Relaxed point defects in Ba2Sc2O5 (Pbam)

Each is one defect in a periodic cell, named by the atoms that it adds and removes. Nearby atoms may have rearranged, and its site needn't be the most stable one. Unless it was free, the lattice is the bulk crystal's, which may come from another functional.

One O vacancy (Ba16O39Sc16, charge +2), relaxed in r2SCAN:
71
Lattice="-5.9674 0 7.9929 -5.9674 0 -7.9929 0 -11.8078 0" pbc="T T T"
O -6.031 -8.834 -5.994
O -5.904 -2.965 -5.994
O -7.659 -10.771 -4.129
O -4.272 -1.033 -4.127
Ba -7.548 -7.331 -3.974
O -4.801 -7.098 -3.984
O -7.131 -4.705 -3.985
Ba -4.385 -4.471 -3.974
Ba -4.521 -10.193 -3.934
Ba -7.413 -1.611 -3.936
O -9.061 -8.975 -2.099
O -2.872 -2.828 -2.096
Sc -7.364 -10.265 -2.046
O -6.076 -8.779 -2.013
Sc -10.359 -7.464 -2.036
Sc -4.392 -7.464 -1.96
O -8.95 -5.901 -1.998
O -2.984 -5.901 -1.997
Sc -7.541 -4.34 -1.96
Sc -1.574 -4.339 -2.035
O -5.858 -3.025 -2.013
Sc -4.569 -1.538 -2.045
O -5.968 0.001 -2
O -3.093 -8.974 -1.898
O -8.839 -2.829 -1.897
Ba -10.489 -10.194 -0.062
Ba -1.445 -1.61 -0.059
O -7.766 -10.609 -0.037
Ba -4.626 -10.32 0.003
Ba -7.556 -7.438 -0.018
Ba -1.581 -7.332 -0.022
O -10.766 -7.097 -0.011
O -4.844 -7.037 0
O -7.091 -4.766 0
O -1.165 -4.706 -0.011
Ba -10.352 -4.471 -0.022
Ba -4.378 -4.366 -0.019
Ba -7.308 -1.482 0.007
O -4.167 -1.194 -0.036
O -1.692 -10.769 0.133
O -10.241 -1.033 0.133
O -5.967 -11.806 1.999
Sc -7.388 -10.242 1.998
Sc -1.585 -10.047 1.998
O -9.067 -8.965 1.999
O -3.133 -8.866 1.998
O -6.083 -8.766 1.998
Sc -10.344 -7.465 1.998
Sc -4.449 -7.394 1.998
O -8.944 -5.92 1.999
O -2.989 -5.884 1.998
Sc -7.486 -4.408 1.998
Sc -1.589 -4.339 1.998
O -5.852 -3.038 1.998
O -8.804 -2.938 1.999
O -2.868 -2.84 1.999
Sc -10.35 -1.753 1.999
Sc -4.546 -1.562 1.998
O -7.765 -10.609 4.033
Ba -4.627 -10.32 3.993
Ba -7.555 -7.437 4.015
O -4.841 -7.036 3.997
O -7.093 -4.766 3.996
Ba -4.378 -4.366 4.015
Ba -7.307 -1.483 3.991
O -4.168 -1.193 4.034
O -5.967 -11.806 5.995
Sc -7.364 -10.265 6.042
O -6.076 -8.778 6.01
O -5.858 -3.024 6.009
Sc -4.569 -1.538 6.042

One O vacancy (Ba16O39Sc16, charge +1, atomic moments summing to 0.4 μB), relaxed in r2SCAN:
71
Lattice="-5.9674 0 7.9929 -5.9674 0 -7.9929 0 -11.8078 0" pbc="T T T"
O -6.072 -8.79 -5.995
O -5.861 -3.013 -5.994
O -7.741 -10.693 -4.048
Ba -4.549 -10.247 -3.961
Ba -7.555 -7.367 -3.983
O -4.813 -7.081 -3.989
O -7.12 -4.723 -3.99
Ba -4.379 -4.436 -3.982
Ba -7.385 -1.557 -3.962
O -4.193 -1.111 -4.049
O -5.967 -11.806 -1.998
Sc -7.377 -10.254 -2.017
O -9.066 -8.954 -2.044
O -3.099 -8.954 -1.953
O -6.083 -8.769 -2
Sc -10.366 -7.46 -2.016
Sc -4.399 -7.46 -1.979
O -8.95 -5.901 -1.997
O -2.983 -5.901 -1.997
Sc -7.534 -4.343 -1.98
Sc -1.567 -4.343 -2.016
O -5.851 -3.034 -2.001
O -8.835 -2.849 -1.953
O -2.867 -2.849 -2.044
Sc -4.556 -1.549 -2.017
O -7.789 -10.628 -0.015
Ba -4.602 -10.311 -0.001
Ba -10.516 -10.247 -0.035
Ba -7.561 -7.421 -0.006
Ba -1.588 -7.367 -0.012
O -10.78 -7.08 -0.006
O -4.831 -7.05 0.003
O -7.103 -4.752 0.003
O -1.154 -4.722 -0.007
Ba -10.345 -4.435 -0.014
Ba -4.373 -4.382 -0.008
Ba -1.418 -1.556 -0.034
Ba -7.332 -1.492 0.001
O -4.145 -1.176 -0.015
O -1.773 -10.692 0.052
O -10.16 -1.112 0.052
O -5.967 -11.805 1.999
Sc -7.39 -10.247 1.998
Sc -1.523 -10.135 1.998
O -9.069 -8.946 1.999
O -3.119 -8.917 1.999
O -6.085 -8.767 1.999
Sc -10.361 -7.458 1.999
Sc -4.424 -7.428 1.998
O -8.956 -5.902 1.998
O -2.978 -5.9 1.998
Sc -7.509 -4.375 1.999
Sc -1.573 -4.346 1.998
O -5.848 -3.037 1.999
O -8.814 -2.886 1.998
O -2.865 -2.857 1.999
Sc -10.41 -1.668 1.998
Sc -4.544 -1.557 1.998
O -7.787 -10.627 4.012
Ba -4.602 -10.31 3.998
Ba -7.56 -7.421 4.004
O -4.829 -7.05 3.994
O -7.104 -4.753 3.994
Ba -4.373 -4.382 4.004
Ba -7.331 -1.492 3.997
O -4.147 -1.176 4.012
O -5.967 -11.806 5.994
Sc -7.377 -10.253 6.014
O -6.082 -8.768 5.998
O -5.852 -3.034 5.997
Sc -4.557 -1.549 6.014

One Ba vacancy (Ba15O40Sc16, charge -2), loosely relaxed in r2SCAN:
71
Lattice="-5.9674 0 7.9929 -5.9674 0 -7.9929 0 -11.8078 0" pbc="T T T"
Sc -7.328 -10.264 -6.039
O -5.832 -3.073 -5.963
Sc -4.58 -1.533 -6.016
O -6.116 -8.716 -5.922
O -6.09 -0.107 -5.939
Ba -4.554 -10.291 -4.058
O -7.812 -10.642 -4.018
Ba -7.562 -7.427 -4.001
O -4.775 -7.055 -4.007
O -7.128 -4.749 -3.988
Ba -4.369 -4.407 -4.015
Ba -7.37 -1.491 -3.987
O -4.113 -1.149 -4.003
O -8.979 -8.863 -2.067
Sc -7.395 -10.23 -2.005
O -3.097 -8.954 -1.996
O -6.056 -8.775 -2.039
Sc -10.38 -7.509 -1.951
Sc -4.389 -7.475 -2.008
O -8.967 -5.88 -1.974
O -2.981 -5.899 -1.985
Sc -7.546 -4.344 -1.992
Sc -1.56 -4.343 -2.001
O -5.842 -3.047 -1.999
O -2.864 -2.865 -2.005
O -8.822 -2.846 -2.006
Sc -4.553 -1.553 -2.011
O -5.967 -0.017 -2.036
O -1.906 -10.663 -0.002
O -7.583 -10.58 -0.002
Ba -4.605 -10.298 -0.003
Ba -7.591 -7.464 0.001
Ba -1.557 -7.447 -0.005
O -4.836 -7.072 -0.003
O -10.835 -6.997 -0.002
O -7.096 -4.746 -0.002
O -1.161 -4.721 -0.002
Ba -10.34 -4.371 -0.004
Ba -4.36 -4.392 -0.003
Ba -7.387 -1.46 0
Ba -1.362 -1.457 0.003
O -10.167 -1.34 -0.002
O -4.161 -1.176 -0.002
Sc -10.378 -7.51 1.946
Sc -7.395 -10.231 2
O -3.096 -8.954 1.99
O -6.056 -8.775 2.036
Sc -4.389 -7.475 2.003
O -8.967 -5.879 1.971
O -2.98 -5.9 1.98
Sc -7.545 -4.344 1.989
Sc -1.56 -4.343 1.997
O -5.84 -3.047 1.992
O -2.865 -2.868 2.002
O -8.822 -2.848 2.001
Sc -4.552 -1.553 2.007
O -5.964 -0.015 2.033
O -8.979 -8.865 2.063
O -7.811 -10.643 4.013
Ba -7.562 -7.426 3.998
O -4.773 -7.057 4.002
O -7.128 -4.75 3.985
Ba -4.372 -4.409 4.012
Ba -7.37 -1.494 3.975
O -4.114 -1.15 4
Ba -4.552 -10.292 4.053
O -6.115 -8.717 5.917
O -6.094 -0.11 5.934
Sc -7.329 -10.263 6.035
O -5.835 -3.071 5.959
Sc -4.58 -1.533 6.012

One Ba vacancy (Ba15O40Sc16, charge -1, atomic moments summing to 0.9 μB), relaxed in r2SCAN:
71
Lattice="-5.9674 0 7.9929 -5.9674 0 -7.9929 0 -11.8078 0" pbc="T T T"
Sc -7.32 -10.245 -6.044
O -5.843 -3.069 -5.963
Sc -4.585 -1.542 -6.008
O -6.109 -8.706 -5.92
O -6.086 -0.101 -5.943
Ba -4.548 -10.28 -4.057
O -7.788 -10.649 -4.024
Ba -7.555 -7.411 -3.991
O -4.767 -7.062 -4.008
O -7.135 -4.742 -3.986
Ba -4.378 -4.419 -4.013
Ba -7.383 -1.513 -3.991
O -4.127 -1.143 -4
O -8.966 -8.875 -2.068
Sc -7.384 -10.225 -2.006
O -3.085 -8.96 -2
O -6.043 -8.78 -2.04
Sc -4.381 -7.474 -2.008
O -8.974 -5.877 -1.972
O -2.979 -5.9 -1.984
Sc -7.553 -4.346 -1.991
Sc -1.568 -4.343 -2.003
O -5.855 -3.046 -1.998
O -2.876 -2.864 -2.002
O -8.834 -2.839 -1.999
Sc -4.56 -1.564 -2.007
O -5.976 -0.02 -2.035
Sc -10.367 -7.513 -1.95
O -1.885 -10.669 -0.002
O -7.57 -10.589 -0.002
Ba -4.592 -10.283 -0.003
Ba -7.574 -7.447 -0.003
Ba -1.548 -7.432 -0.003
O -4.827 -7.08 -0.002
O -10.825 -6.998 -0.002
O -7.106 -4.743 -0.003
O -1.167 -4.716 -0.002
Ba -10.351 -4.381 0
Ba -4.375 -4.407 -0.001
Ba -7.392 -1.478 -0.004
Ba -1.379 -1.486 -0.001
O -10.188 -1.317 -0.003
O -4.175 -1.167 -0.002
Sc -10.368 -7.513 1.946
Sc -7.384 -10.224 2
O -3.085 -8.958 1.993
O -6.043 -8.778 2.035
Sc -4.381 -7.473 2.003
O -8.972 -5.879 1.967
O -2.978 -5.9 1.98
Sc -7.553 -4.347 1.986
Sc -1.568 -4.342 1.999
O -5.855 -3.046 1.992
O -2.875 -2.862 2
O -8.833 -2.839 1.992
Sc -4.56 -1.565 2.001
O -5.977 -0.02 2.031
O -8.967 -8.877 2.066
O -7.782 -10.649 4.021
Ba -7.553 -7.409 3.989
O -4.766 -7.063 4.004
O -7.135 -4.741 3.982
Ba -4.379 -4.422 4.004
Ba -7.385 -1.521 3.987
O -4.133 -1.143 3.995
Ba -4.543 -10.274 4.052
O -6.108 -8.705 5.917
O -6.087 -0.101 5.937
Sc -7.32 -10.243 6.042
O -5.843 -3.069 5.958
Sc -4.584 -1.544 6.004

One Sc vacancy (Ba16O40Sc15, charge -3), loosely relaxed in r2SCAN:
71
Lattice="-5.9674 0 7.9929 -5.9674 0 -7.9929 0 -11.8078 0" pbc="T T T"
O -6.156 -11.7 -5.994
Sc -7.434 -10.208 -5.994
O -6.163 -8.673 -5.993
O -5.882 -3.249 -5.995
Ba -4.368 -4.208 -4.097
Ba -7.13 -1.494 -4.1
O -7.819 -10.558 -3.963
Ba -4.602 -10.408 -4.045
Ba -7.586 -7.428 -3.973
O -4.845 -7.007 -4.009
O -7.146 -4.806 -3.975
O -3.978 -0.994 -3.612
O -8.839 -2.928 -2.098
Sc -7.418 -10.267 -1.979
O -9.126 -8.962 -1.953
O -3.157 -8.962 -2.043
O -6.118 -8.767 -2.008
Sc -10.394 -7.455 -1.955
Sc -4.426 -7.456 -2.04
O -8.936 -5.952 -1.991
O -2.968 -5.953 -2.004
Sc -7.512 -4.359 -2.012
Sc -1.545 -4.36 -1.984
O -5.834 -3.065 -1.99
O -2.874 -2.931 -1.9
O -6.056 -0.027 -1.905
Sc -4.524 -1.547 -1.847
O -9.95 -0.998 -0.381
O -7.803 -10.579 0.031
O -1.849 -10.558 -0.032
Ba -4.604 -10.285 -0.017
Ba -7.609 -7.416 -0.003
Ba -1.622 -7.428 -0.019
O -4.828 -7.089 -0.021
O -10.816 -7.008 0.014
O -7.064 -4.791 -0.027
O -1.178 -4.805 -0.022
Ba -4.335 -4.422 -0.007
Ba -7.499 -1.497 0.035
Ba -10.567 -10.409 0.051
Ba -10.333 -4.207 0.101
Ba -1.163 -1.492 0.105
O -4.002 -1.06 0.087
Sc -7.401 -10.239 1.998
O -9.141 -8.97 1.998
O -3.205 -8.967 1.998
O -6.133 -8.73 1.997
Sc -4.443 -7.453 1.998
Sc -10.398 -7.444 1.998
O -8.885 -5.978 1.999
O -3.019 -5.955 1.999
Sc -7.432 -4.416 1.999
Sc -1.537 -4.364 1.998
O -5.747 -3.109 1.999
O -8.682 -2.996 2
O -2.839 -2.878 1.999
Sc -4.512 -1.562 2
O -5.999 -0.014 1.998
O -4 -1.059 3.912
O -7.801 -10.576 3.964
Ba -4.609 -10.283 4.011
Ba -7.605 -7.419 4.001
O -4.825 -7.09 4.017
O -7.065 -4.795 4.024
Ba -4.338 -4.422 4.005
Ba -7.496 -1.497 3.964
Sc -4.525 -1.549 5.845
O -6.052 -0.025 5.902
Sc -7.418 -10.268 5.976
O -6.119 -8.767 6.007
O -5.835 -3.065 5.987

One Sc vacancy (Ba16O40Sc15, charge -2, atomic moments summing to 0.9 μB), loosely relaxed in r2SCAN:
71
Lattice="-5.9674 0 7.9929 -5.9674 0 -7.9929 0 -11.8078 0" pbc="T T T"
O -6.168 -11.717 -5.993
Sc -7.436 -10.196 -5.995
O -6.146 -8.684 -5.995
O -5.893 -3.275 -5.993
Ba -4.341 -4.231 -4.095
Ba -7.164 -1.506 -4.104
O -7.791 -10.561 -3.97
Ba -4.589 -10.377 -4.038
Ba -7.573 -7.427 -3.978
O -4.838 -7.003 -4.004
O -7.15 -4.776 -3.986
O -4.007 -0.992 -3.622
O -8.845 -2.921 -2.081
Sc -7.413 -10.259 -1.979
O -9.112 -8.962 -1.961
O -3.143 -8.959 -2.034
O -6.106 -8.77 -2.009
Sc -10.386 -7.453 -1.962
Sc -4.419 -7.454 -2.032
O -8.926 -5.947 -2.002
O -2.963 -5.944 -1.995
Sc -7.515 -4.353 -2.001
Sc -1.548 -4.352 -1.995
O -5.84 -3.069 -2.005
O -2.878 -2.919 -1.916
O -6.059 -0.035 -1.911
Sc -4.533 -1.556 -1.841
O -9.975 -0.996 -0.372
O -7.794 -10.588 0.027
O -1.826 -10.569 -0.025
Ba -10.554 -10.381 0.041
Ba -4.596 -10.286 -0.019
Ba -7.599 -7.413 -0.006
Ba -1.609 -7.428 -0.017
O -4.825 -7.087 -0.017
O -10.81 -7.001 0.009
O -7.071 -4.788 -0.025
O -1.183 -4.776 -0.013
Ba -4.352 -4.418 -0.014
Ba -7.505 -1.504 0.049
Ba -10.307 -4.229 0.098
Ba -1.197 -1.503 0.107
O -4.008 -1.062 0.085
Sc -7.403 -10.24 1.999
O -9.131 -8.967 1.997
O -3.196 -8.974 1.998
O -6.127 -8.739 2
Sc -4.439 -7.463 1.999
Sc -10.389 -7.436 1.997
O -8.88 -5.978 2
O -3.019 -5.959 1.998
Sc -7.441 -4.405 1.999
Sc -1.581 -4.386 1.997
O -5.757 -3.106 2.001
O -8.702 -2.992 2.001
O -2.852 -2.883 1.998
Sc -4.52 -1.564 2
O -6 -0.01 2.001
O -4.002 -1.06 3.914
O -7.798 -10.586 3.97
Ba -4.6 -10.286 4.016
Ba -7.597 -7.414 4.005
O -4.821 -7.089 4.015
O -7.072 -4.792 4.023
Ba -4.353 -4.418 4.012
Ba -7.501 -1.5 3.95
Sc -4.532 -1.556 5.839
O -6.056 -0.031 5.908
Sc -7.412 -10.26 5.978
O -6.106 -8.769 6.008
O -5.841 -3.068 6.001

One interstitial O atom (Ba16O41Sc16, charge -2), loosely relaxed in r2SCAN:
73
Lattice="-5.9674 0 7.9929 -5.9674 0 -7.9929 0 -11.8078 0" pbc="T T T"
Sc -7.403 -10.254 -6.006
O -6.078 -8.785 -6.01
O -5.858 -3.06 -6.009
O -6.053 -0.031 -6.011
Ba -4.481 -10.387 -4.072
O -7.85 -10.661 -4.037
Ba -7.591 -7.397 -4.019
O -4.856 -7.019 -4.025
O -7.15 -4.729 -3.994
Ba -4.41 -4.346 -4.024
Ba -7.322 -1.515 -4.027
O -4.294 -1.317 -3.91
Sc -7.369 -10.214 -2.082
O -6.104 -8.711 -2.075
O -5.99 -11.805 -2.008
O -9.096 -8.938 -2.025
O -3.126 -8.937 -1.997
Sc -4.419 -7.453 -2.039
Sc -10.385 -7.448 -1.984
O -8.965 -5.899 -2.012
O -3.005 -5.899 -2.013
Sc -7.552 -4.346 -1.983
Sc -1.587 -4.348 -2.042
O -8.846 -2.862 -2.032
O -2.881 -2.864 -2
O -5.87 -3.078 -1.942
Sc -4.6 -1.577 -1.938
O -7.68 -10.489 -0.111
O -10.257 -1.32 -0.113
O -1.883 -10.666 0.018
Ba -4.64 -10.286 -0.009
Ba -7.565 -7.453 -0.009
Ba -1.626 -7.392 -0.005
O -4.82 -7.068 -0.027
O -10.827 -7.013 0.002
O -7.112 -4.78 0.003
O -1.185 -4.725 -0.031
Ba -4.377 -4.407 -0.003
Ba -10.37 -4.342 -0.002
Ba -1.361 -1.519 0
O -4.122 -1.141 0.019
Ba -10.443 -10.387 0.051
Ba -7.494 -1.416 0.064
O -8.972 -11.797 1.989
O -5.917 -11.773 1.985
Sc -7.514 -10.36 1.987
O -3.111 -8.928 1.984
O -9.049 -8.849 1.985
O -6.105 -8.739 1.982
Sc -4.438 -7.481 1.984
Sc -10.387 -7.424 1.984
O -8.968 -5.9 1.987
O -2.998 -5.896 1.987
Sc -7.548 -4.377 1.986
Sc -1.555 -4.315 1.985
O -5.885 -3.022 1.987
O -8.881 -2.948 1.991
O -2.891 -2.876 1.991
Sc -4.565 -1.548 1.986
Sc -10.416 -1.44 1.985
Ba -7.492 -1.413 3.912
Ba -4.645 -10.28 3.974
Ba -7.562 -7.454 3.981
O -4.817 -7.074 3.996
O -7.112 -4.789 3.967
Ba -4.388 -4.413 3.98
O -4.117 -1.134 3.954
O -7.674 -10.48 4.086
O -5.874 -3.081 5.912
Sc -4.604 -1.581 5.908
O -5.982 -11.799 5.983
Sc -7.366 -10.212 6.06
O -6.099 -8.71 6.052

One interstitial Ba atom (Ba17O40Sc16, charge +2), loosely relaxed in r2SCAN:
73
Lattice="-5.9674 0 7.9929 -5.9674 0 -7.9929 0 -11.8078 0" pbc="T T T"
Sc -7.351 -10.303 -6
O -5.857 -9.03 -6.001
O -5.822 -3.375 -5.999
Sc -4.715 -1.874 -5.999
O -6.14 -0.207 -5.999
Ba -7.593 -7.379 -3.975
O -4.874 -7.15 -3.979
O -7.183 -4.73 -3.96
Ba -7.407 -1.487 -3.953
O -4.264 -1.164 -4.045
O -7.726 -10.554 -3.933
Ba -4.425 -4.471 -3.945
Ba -4.923 -10.058 -3.615
Sc -10.386 -7.373 -2.068
O -9.126 -8.903 -2.009
O -3.16 -8.905 -1.997
O -8.971 -5.893 -1.976
O -3.003 -5.893 -2.031
Sc -7.567 -4.315 -1.991
Sc -1.599 -4.315 -2.014
O -5.889 -3 -1.972
O -8.876 -2.835 -1.959
O -2.908 -2.834 -2.045
Sc -4.574 -1.538 -2.025
O -6.021 -11.758 -1.916
Sc -7.487 -10.215 -1.859
Sc -4.418 -7.372 -1.938
O -6.16 -8.726 -1.838
Ba -10.888 -10.058 -0.397
O -1.76 -10.555 -0.076
Ba -10.391 -4.471 -0.057
Ba -4.47 -10.285 0.024
Ba -1.63 -7.375 -0.03
Ba -7.564 -7.326 0.026
O -10.843 -7.148 -0.026
O -4.792 -6.981 0.024
O -7.142 -4.699 0.014
O -1.216 -4.728 -0.045
Ba -4.386 -4.34 0.004
Ba -7.314 -1.548 -0.016
Ba -1.44 -1.488 -0.049
O -10.232 -1.164 0.04
O -4.125 -1.138 -0.018
O -7.877 -10.649 0.098
O -5.867 -11.726 1.994
Ba -9.558 -11.283 1.993
Sc -7.111 -10.132 1.994
O -2.998 -8.916 1.994
O -8.895 -8.808 1.992
O -5.925 -8.676 1.994
Sc -10.341 -7.478 1.994
Sc -4.317 -7.406 1.993
O -2.927 -5.918 1.997
O -9.038 -5.839 1.994
Sc -1.618 -4.377 1.994
Sc -7.581 -4.309 1.994
O -5.877 -2.978 1.993
O -8.855 -2.792 1.993
O -2.862 -2.841 1.994
Sc -4.521 -1.544 1.994
O -7.877 -10.649 3.889
Ba -4.47 -10.285 3.973
Ba -7.567 -7.327 3.961
O -4.795 -6.98 3.963
O -7.143 -4.699 3.973
Ba -4.39 -4.339 3.983
Ba -7.317 -1.551 4.004
O -4.124 -1.138 4.006
Sc -7.483 -10.214 5.844
O -6.164 -8.722 5.826
O -6.023 -11.761 5.903
O -5.89 -2.999 5.963
Sc -4.574 -1.538 6.013

One interstitial Ba atom (Ba17O40Sc16, charge +1, atomic moments summing to 0.4 μB), loosely relaxed in r2SCAN:
73
Lattice="-5.9674 0 7.9929 -5.9674 0 -7.9929 0 -11.8078 0" pbc="T T T"
Sc -7.336 -10.296 -5.97
O -5.812 -9.06 -5.962
O -5.802 -3.414 -6.011
Sc -4.737 -1.881 -6.039
O -6.183 -0.23 -6.016
O -4.326 -1.227 -4.102
Ba -7.591 -7.38 -3.963
O -4.877 -7.133 -3.977
O -7.188 -4.726 -3.955
O -7.731 -10.554 -3.918
Ba -4.427 -4.445 -3.941
Ba -7.386 -1.489 -3.932
Ba -4.871 -10.103 -3.543
O -2.921 -2.868 -2.058
O -9.129 -8.901 -2.008
O -3.138 -8.85 -1.992
O -8.97 -5.898 -1.973
O -3.009 -5.885 -2.029
Sc -7.553 -4.303 -1.985
Sc -1.597 -4.326 -2.021
O -5.882 -2.994 -1.978
O -8.884 -2.847 -1.952
Sc -4.523 -1.485 -2.029
O -6.058 -11.772 -1.904
Sc -7.492 -10.214 -1.861
Sc -4.422 -7.357 -1.939
O -6.163 -8.724 -1.824
Ba -10.907 -10.073 -0.395
O -1.217 -4.737 -0.054
Ba -10.386 -4.48 -0.065
Ba -1.493 -1.438 -0.101
O -1.701 -10.488 -0.026
Ba -4.408 -10.344 -0.002
Ba -1.63 -7.398 -0.049
Ba -7.561 -7.309 0.017
O -10.854 -7.146 -0.018
O -4.792 -6.948 0.022
O -7.142 -4.687 0.024
Ba -4.391 -4.302 -0.002
Ba -7.286 -1.552 -0.024
O -10.234 -1.155 0.023
O -4.194 -1.232 0.033
O -7.887 -10.67 0.086
Sc -7.088 -10.12 1.944
O -5.845 -11.715 1.984
Ba -9.596 -11.246 1.977
O -2.992 -8.907 2.003
O -8.878 -8.781 1.961
O -5.932 -8.643 1.978
Sc -10.34 -7.48 2
Sc -4.316 -7.402 1.985
O -2.915 -5.922 2
O -9.041 -5.832 1.993
Sc -1.612 -4.377 1.987
Sc -7.582 -4.303 2.006
O -5.881 -2.989 2.033
O -8.854 -2.784 1.98
O -2.856 -2.843 2.013
Sc -4.529 -1.552 2.032
O -7.813 -10.593 3.821
Ba -4.496 -10.276 3.963
Ba -7.56 -7.356 3.978
O -4.781 -6.985 3.965
O -7.137 -4.722 3.975
Ba -4.385 -4.35 3.99
Ba -7.373 -1.517 4.039
O -4.105 -1.122 4.024
Sc -7.552 -10.284 5.839
O -6.168 -8.728 5.827
O -6.01 -11.76 5.889
Sc -4.43 -7.383 5.929
O -5.894 -3.001 5.957
Sc -4.579 -1.539 6.006

One interstitial Sc atom (Ba16O40Sc17, charge +3), relaxed in r2SCAN:
73
Lattice="-5.9674 0 7.9929 -5.9674 0 -7.9929 0 -11.8078 0" pbc="T T T"
O -5.961 -11.801 -5.996
Sc -7.325 -10.235 -5.982
O -6.032 -8.776 -5.998
O -5.904 -3.02 -6.004
Sc -4.602 -1.566 -5.982
O -7.783 -10.644 -4.011
Ba -4.548 -10.289 -3.999
Ba -7.528 -7.381 -4.036
O -4.82 -7.045 -4.037
O -7.121 -4.751 -4.044
Ba -4.409 -4.417 -4.034
Ba -7.39 -1.518 -4.003
O -4.16 -1.162 -4
Sc -7.417 -10.161 -2.094
Sc -4.384 -7.367 -2.078
Sc -7.552 -4.436 -2.079
Sc -4.533 -1.647 -2.084
O -9.059 -8.992 -1.964
O -6.04 -8.766 -2.03
O -3.029 -8.837 -2.046
Sc -10.341 -7.478 -1.983
O -8.893 -5.978 -2.012
O -3.039 -5.829 -2.007
Sc -1.595 -4.322 -1.978
O -5.888 -3.061 -2.026
O -8.904 -2.964 -2.049
O -5.999 -0.02 -1.977
O -2.883 -2.81 -1.946
Sc -5.972 -11.778 -0.001
O -7.645 -10.695 0
O -1.801 -10.578 0
Ba -10.543 -10.328 0.001
Ba -4.194 -9.735 0.001
Ba -7.531 -7.387 0
Ba -1.515 -7.345 0.001
O -10.767 -7.063 0.001
O -4.759 -7.11 0
O -7.183 -4.698 0.001
O -1.159 -4.744 0.001
Ba -10.41 -4.455 0
Ba -4.408 -4.428 -0.001
Ba -7.715 -2.062 0.001
Ba -1.387 -1.473 -0.001
O -10.122 -1.224 0.001
O -4.304 -1.073 -0.001
O -2.882 -2.809 1.946
O -9.059 -8.992 1.965
O -6.041 -8.766 2.031
O -3.028 -8.836 2.046
Sc -10.342 -7.478 1.985
O -8.893 -5.978 2.013
O -3.04 -5.829 2.008
Sc -1.596 -4.321 1.979
O -5.888 -3.06 2.026
O -5.998 -0.02 1.975
Sc -7.416 -10.16 2.095
Sc -4.384 -7.367 2.079
Sc -7.552 -4.437 2.08
O -8.904 -2.964 2.05
Sc -4.533 -1.646 2.084
O -7.782 -10.644 4.011
Ba -4.549 -10.289 3.997
Ba -7.528 -7.381 4.038
O -4.82 -7.045 4.039
O -7.12 -4.751 4.044
Ba -4.408 -4.416 4.035
Ba -7.39 -1.518 4.006
O -4.162 -1.163 4
O -5.96 -11.8 5.997
Sc -7.325 -10.235 5.983
O -6.032 -8.775 5.999
O -5.904 -3.02 6.004
Sc -4.602 -1.566 5.983

One interstitial Sc atom (Ba16O40Sc17, charge +2, atomic moments summing to 0.8 μB), loosely relaxed in r2SCAN:
73
Lattice="-5.9674 0 7.9929 -5.9674 0 -7.9929 0 -11.8078 0" pbc="T T T"
O -5.967 -11.805 -5.969
Sc -7.319 -10.23 -5.964
O -6.025 -8.774 -5.983
O -5.912 -3.026 -5.984
Sc -4.616 -1.572 -5.963
O -7.788 -10.644 -3.992
Ba -4.545 -10.293 -3.985
Ba -7.526 -7.393 -4.021
O -4.814 -7.036 -4.039
O -7.123 -4.762 -4.039
Ba -4.411 -4.406 -4.02
Ba -7.392 -1.511 -3.985
O -4.151 -1.163 -3.988
Sc -7.4 -10.176 -2.06
O -3.013 -8.826 -2.098
Sc -4.384 -7.371 -2.08
Sc -7.553 -4.43 -2.078
O -8.924 -2.975 -2.097
Sc -4.536 -1.625 -2.056
O -5.969 -11.805 -2.02
O -9.055 -8.987 -1.96
O -6.05 -8.741 -2.03
Sc -10.337 -7.479 -1.984
O -8.897 -5.974 -2.008
O -3.042 -5.827 -2.006
Sc -1.6 -4.324 -1.981
O -5.887 -3.06 -2.026
O -2.883 -2.816 -1.951
Sc -5.966 -11.797 -0.001
O -7.739 -10.763 -0.003
O -1.725 -10.547 0
Ba -10.542 -10.338 0
Ba -4.141 -9.719 -0.002
Ba -7.521 -7.392 -0.001
Ba -1.523 -7.356 0
O -10.779 -7.059 0
O -4.762 -7.079 0.001
O -7.177 -4.725 0
O -1.154 -4.745 0.001
Ba -10.411 -4.447 0.001
Ba -4.416 -4.415 0.001
Ba -7.798 -2.087 0.003
Ba -1.393 -1.464 0.001
O -10.209 -1.256 0.001
O -4.196 -1.029 0.002
O -9.055 -8.988 1.957
O -6.048 -8.747 2.029
Sc -10.336 -7.479 1.984
O -8.894 -5.977 2.008
O -3.039 -5.829 2.007
Sc -1.6 -4.323 1.983
O -5.886 -3.065 2.027
O -2.883 -2.815 1.954
O -5.982 -0.009 2.019
Sc -7.402 -10.179 2.059
O -3.012 -8.827 2.096
Sc -4.384 -7.373 2.08
Sc -7.553 -4.432 2.081
O -8.924 -2.978 2.1
Sc -4.538 -1.627 2.058
O -7.786 -10.642 3.991
Ba -4.545 -10.293 3.983
Ba -7.526 -7.395 4.022
O -4.815 -7.037 4.038
O -7.123 -4.763 4.041
Ba -4.411 -4.407 4.021
Ba -7.392 -1.512 3.989
O -4.152 -1.162 3.989
O -5.966 -11.804 5.97
Sc -7.319 -10.231 5.964
O -6.024 -8.775 5.983
O -5.912 -3.027 5.986
Sc -4.616 -1.572 5.965
